Relaxed crystal structures

Dy3CuSiS7 (P63), relaxed in r2SCANh:
{"group": "P6_3", "cell": {"a": 9.853, "c": 5.683}, "sites": [["Dy", "6c", 0.1291, 0.3574, 0], ["Cu", "2a", 0, 0, 0.4555], ["Si", "2b", "1/3", "2/3", 0.589], ["S", "2b", "1/3", "2/3", 0.2203], ["S", "6c", 0.0945, 0.2573, 0.4717], ["S", "6c", 0.1069, 0.5835, 0.7377]]}

BiCuS2 (Pnma), relaxed in r2SCANh:
{"group": "Pnma", "cell": {"a": 6.195, "b": 3.911, "c": 14.519}, "sites": [["Bi", "4c", 0.238, 0.25, 0.0652], ["Cu", "4c", 0.7596, 0.75, 0.1714], ["S", "4c", 0.6416, 0.25, 0.0982], ["S", "4c", 0.129, 0.75, 0.18]]}

KBi2CuS4 (Cmc21), relaxed in r2SCANh:
{"group": "Cmc2_1", "cell": {"a": 4.022, "b": 13.837, "c": 14.355}, "sites": [["K", "4a", 0, 0.3871, 0.25], ["Bi", "4a", 0, 0.115, 0.0791], ["Bi", "4a", 0, 0.1534, 0.4624], ["Cu", "4a", 0, 0.6466, 0.2779], ["S", "4a", 0, 0.0692, 0.2558], ["S", "4a", 0, 0.2464, 0.6226], ["S", "4a", 0, 0.2343, 0.8932], ["S", "4a", 0, 0.4833, 0.0324]]}

CsBi2CuS4 (Cmc21), relaxed in r2SCANh:
{"group": "Cmc2_1", "cell": {"a": 4.057, "b": 14.302, "c": 14.949}, "sites": [["Cs", "4a", 0, 0.3903, 0.25], ["Bi", "4a", 0, 0.1218, 0.0658], ["Bi", "4a", 0, 0.1457, 0.4576], ["Cu", "4a", 0, 0.6515, 0.2673], ["S", "4a", 0, 0.0884, 0.2361], ["S", "4a", 0, 0.2411, 0.6043], ["S", "4a", 0, 0.2503, 0.8899], ["S", "4a", 0, 0.4955, 0.02]]}

Cs3Bi2CuS5 (P2/c), relaxed in r2SCANh:
{"group": "P2/c", "cell": {"a": 21.346, "b": 4.546, "c": 7.29, "beta": 96.05}, "sites": [["Cu", "2a", 0, 0, 0], ["S", "2e", 0, 0.2411, 0.25], ["Cs", "4g", 0.1288, 0.7004, 0.2909], ["S", "4g", 0.2423, 0.8, 0.6637], ["Bi", "4g", 0.3143, 0.8196, 0.0194], ["S", "4g", 0.3865, 0.8016, 0.3741], ["Cs", "2f", 0.5, 0.3021, 0.25]]}

Rb3Bi2CuS5 (P2/c), relaxed in r2SCANh:
{"group": "P2/c", "cell": {"a": 20.501, "b": 4.344, "c": 7.24, "beta": 96.83}, "sites": [["Cu", "2a", 0, 0, 0], ["S", "2e", 0, 0.2556, 0.25], ["Rb", "4g", 0.1276, 0.7121, 0.2863], ["S", "4g", 0.2381, 0.7863, 0.658], ["Bi", "4g", 0.3138, 0.8001, 0.0161], ["S", "4g", 0.3895, 0.7851, 0.3754], ["Rb", "2f", 0.5, 0.2845, 0.25]]}

Cs3Bi2CuS5 (R3m), relaxed in r2SCANh:
{"group": "R3m", "cell": {"a": 4.128, "c": 65.031}, "sites": [["Cs", "3a", 0, 0, 0], ["Cs", "3a", 0, 0, 0.0826], ["Cs", "3a", 0, 0, 0.5413], ["Bi", "3a", 0, 0, 0.2707], ["Bi", "3a", 0, 0, 0.8119], ["Cu", "3a", 0, 0, 0.3746], ["S", "3a", 0, 0, 0.1692], ["S", "3a", 0, 0, 0.4546], ["S", "3a", 0, 0, 0.628], ["S", "3a", 0, 0, 0.7079], ["S", "3a", 0, 0, 0.9134]]}

Cs3Bi2Cu3S6 (C2/m), relaxed in r2SCAN:
{"group": "C2/m", "cell": {"a": 7.095, "b": 4.122, "c": 25.232, "beta": 90.6}, "sites": [["Cs", "2a", 0, 0, 0], ["Cs", "4i", 0.3255, 0, 0.6749], ["Bi", "4i", 0.3377, 0, 0.1626], ["Cu", "2d", 0, 0.5, 0.5], ["Cu", "4i", 0.0114, 0, 0.442], ["S", "4i", 0.006, 0, 0.2251], ["S", "4i", 0.3307, 0, 0.8998], ["S", "4i", 0.3391, 0, 0.4271]]}

Cs3Bi2Cu3S6 (P2/c), relaxed in r2SCAN:
{"group": "P2/c", "cell": {"a": 25.106, "b": 4.408, "c": 7.334, "beta": 92.65}, "sites": [["Cu", "2a", 0, 0, 0], ["Cu", "4g", 0.0691, 0.0034, 0.261], ["S", "4g", 0.0753, 0.2535, 0.0108], ["Cs", "4g", 0.1831, 0.7108, 0.0362], ["S", "4g", 0.2804, 0.7873, 0.7177], ["Bi", "4g", 0.3414, 0.8043, 0.3946], ["S", "4g", 0.4024, 0.7879, 0.0716], ["Cs", "2f", 0.5, 0.2914, 0.25]]}

Cs3Bi2Cu3S6 (P21/c), relaxed in r2SCANh:
{"group": "P2_1/c", "cell": {"a": 24.436, "b": 8.769, "c": 7.131, "beta": 90.06}, "sites": [["Cs", "4e", 0.0045, 0.1293, 0.2269], ["Cs", "4e", 0.3197, 0.6349, 0.643], ["Cs", "4e", 0.3349, 0.1321, 0.5976], ["Bi", "4e", 0.158, 0.6275, 0.9533], ["Bi", "4e", 0.1691, 0.1292, 0.9185], ["Cu", "4e", 0.4461, 0.6287, 0.2981], ["Cu", "4e", 0.454, 0.0134, 0.2437], ["Cu", "4e", 0.4909, 0.2422, 0.9526], ["S", "4e", 0.0986, 0.097, 0.5868], ["S", "4e", 0.1016, 0.6462, 0.6124], ["S", "4e", 0.2258, 0.1461, 0.2578], ["S", "4e", 0.2283, 0.5949, 0.2825], ["S", "4e", 0.4236, 0.0848, 0.9664], ["S", "4e", 0.4331, 0.6411, 0.9771]]}

Cs10Bi8Cu4S19 (R3m), relaxed in r2SCANh:
{"group": "R3m", "cell": {"a": 8.28, "c": 65.347}, "sites": [["Cu", "3a", "1/3", "2/3", 0.002], ["Cu", "9b", 0.7711, 0.2289, 1.002], ["S", "9b", 0.4929, 0.5071, 0.002], ["Cs", "9b", 0.1663, 0.8337, 0.9578], ["S", "3a", "1/3", "2/3", 0.9219], ["S", "9b", 0.8351, 0.1649, 0.9213], ["Bi", "3a", 0, 0, 0.8981], ["Bi", "9b", 0.5002, 0.4998, 0.8976], ["S", "3a", "2/3", "1/3", 0.874], ["S", "9b", 0.1687, 0.8313, 0.8739], ["Cs", "3a", "1/3", "2/3", 0.8354], ["Cs", "9b", 0.8332, 0.1668, 0.8353], ["S", "3a", 0, 0, 0.7968], ["S", "9b", 0.4972, 0.5028, 0.7968], ["Bi", "3a", "2/3", "1/3", 0.7724], ["Bi", "9b", 0.1669, 0.8331, 0.7733], ["S", "3a", "1/3", "2/3", 0.7491], ["S", "9b", 0.8306, 0.1694, 0.7493], ["Cs", "9b", 0.4999, 0.5001, 0.7129]]}

Cs3Bi2Cu3S6 (C2/m), relaxed in r2SCANh:
{"group": "C2/m", "cell": {"a": 24.848, "b": 4.076, "c": 11.045, "beta": 135.17}, "sites": [["Cu", "2a", 0, 0, 0], ["Cs", "2c", 0, 0, 0.5], ["Cs", "4i", 0.6498, 0, 0.4412], ["Bi", "4i", 0.811, 0, 0.9744], ["S", "4i", 0.9892, 0, 0.1752], ["S", "4i", 0.3345, 0, 0.2029], ["S", "4i", 0.3041, 0, 0.7952], ["Cu", "4i", 0.4347, 0, 0.0386]]}

Cs3Bi2Cu3S6 (C2/m), relaxed in r2SCANh:
{"group": "C2/m", "cell": {"a": 24.502, "b": 4.097, "c": 9.658, "beta": 126.45}, "sites": [["Cu", "2a", 0, 0, 0], ["Cs", "2d", 0, 0.5, 0.5], ["Cs", "4i", 0.155, 0, 0.4582], ["Bi", "4i", 0.8161, 0, 0.9812], ["S", "4i", 0.9769, 0, 0.1815], ["S", "4i", 0.3183, 0, 0.2033], ["S", "4i", 0.325, 0, 0.8021], ["Cu", "4i", 0.4374, 0, 0.0392]]}

Cs2BiCu3S4 (C2/m), relaxed in r2SCANh:
{"group": "C2/m", "cell": {"a": 15.821, "b": 4.093, "c": 8.306, "beta": 102.67}, "sites": [["Cs", "4i", 0.236, 0, 0.7382], ["Bi", "2a", 0, 0, 0], ["Cu", "2c", 0, 0, 0.5], ["Cu", "4i", 0.4812, 0, 0.6914], ["S", "4i", 0.0936, 0, 0.3467], ["S", "4i", 0.3983, 0, 0.0974]]}

Cs2BiCu3S4 (P213), relaxed in r2SCANh:
{"group": "P2_13", "cell": {"a": 10.711}, "sites": [["Bi", "4a", 0.2935, 0.2935, 0.2935], ["Cs", "4a", 0.0552, 0.0552, 0.0552], ["Cs", "4a", 0.5849, 0.5849, 0.5849], ["S", "4a", 0.7805, 0.7805, 0.7805], ["S", "12b", 0.0657, 0.2486, 0.3523], ["Cu", "12b", 0.8681, 0.7587, 0.9596]]}

Cs2BiCu3S4 (P21/m), relaxed in r2SCANh:
{"group": "P2_1/m", "cell": {"a": 16.709, "b": 4.088, "c": 9.794, "beta": 127.27}, "sites": [["Cu", "2e", 0.8646, 0.25, 1.0031], ["Cu", "2e", 0.9421, 0.75, 0.9456], ["Cu", "2e", 0.7833, 0.75, 0.0567], ["S", "2e", 0.8453, 0.25, 0.2], ["S", "2e", 0.8847, 0.25, 0.8055], ["S", "2e", 0.6173, 0.75, 0.8173], ["S", "2e", 0.5983, 0.75, 0.2047], ["Bi", "2e", 0.5996, 0.25, 0.9887], ["Cs", "2e", 0.8834, 0.75, 0.5183], ["Cs", "2e", 0.6307, 0.25, 0.5348]]}
